Relaxed structures from a DFT study of a free-standing 1.18 nm thick (100) film of Pt (Fm-3m); 6 atomic layers

They can include metastable forms, forms that only their symmetry keeps from distorting, and reference structures, such as a clean host or a free molecule. Many lattices were held, and may come from another functional.

A film (6 Pt atoms), relaxed in PBEsol:
6
Lattice="2.7698 0 0 0 2.7698 0 0 0 24.8" pbc="T T F"
Pt 1.385 1.385 7.566
Pt 0 0 9.472
Pt 1.385 1.385 11.421
Pt 0 0 13.379
Pt 1.385 1.385 15.328
Pt 0 0 17.234
